Relaxed surfaces of WTe2 (P63/mmc)

Miller indices refer to the conventional cell with roughly a = 3.6 Å, c = 14.8 Å. A slab's termination, or an adsorbate's site, needn't be the most stable one. Unless it was free, the lattice is the bulk crystal's, which may come from another functional.

A (0001) slab (4 Te and 2 W atoms), relaxed in r2SCAN+rVV10:
6
Lattice="3.4392 0 0 -1.7196 2.9784 0 0 0 25.098" pbc="T T F"
Te 1.72 0.993 7.108
W 0 1.986 8.946
Te 1.72 0.993 10.786
Te 0 1.986 14.312
W 1.72 0.993 16.152
Te 0 1.986 17.99

A (0001) slab (8 Te and 4 W atoms), relaxed in r2SCAN+rVV10 with the first 6 atoms held:
12
Lattice="3.4392 0 0 -1.7196 2.9784 0 0 0 38.562" pbc="T T F"
Te 0 1.986 14.102
W 1.72 0.993 15.915
Te 0 1.986 17.728
Te 1.72 0.993 20.834
W 0 1.986 22.647
Te 1.72 0.993 24.46
Te 1.72 0.993 6.879
W 0 1.986 8.717
Te 1.72 0.993 10.557
Te 0 1.986 28.005
W 1.72 0.993 29.845
Te 0 1.986 31.683
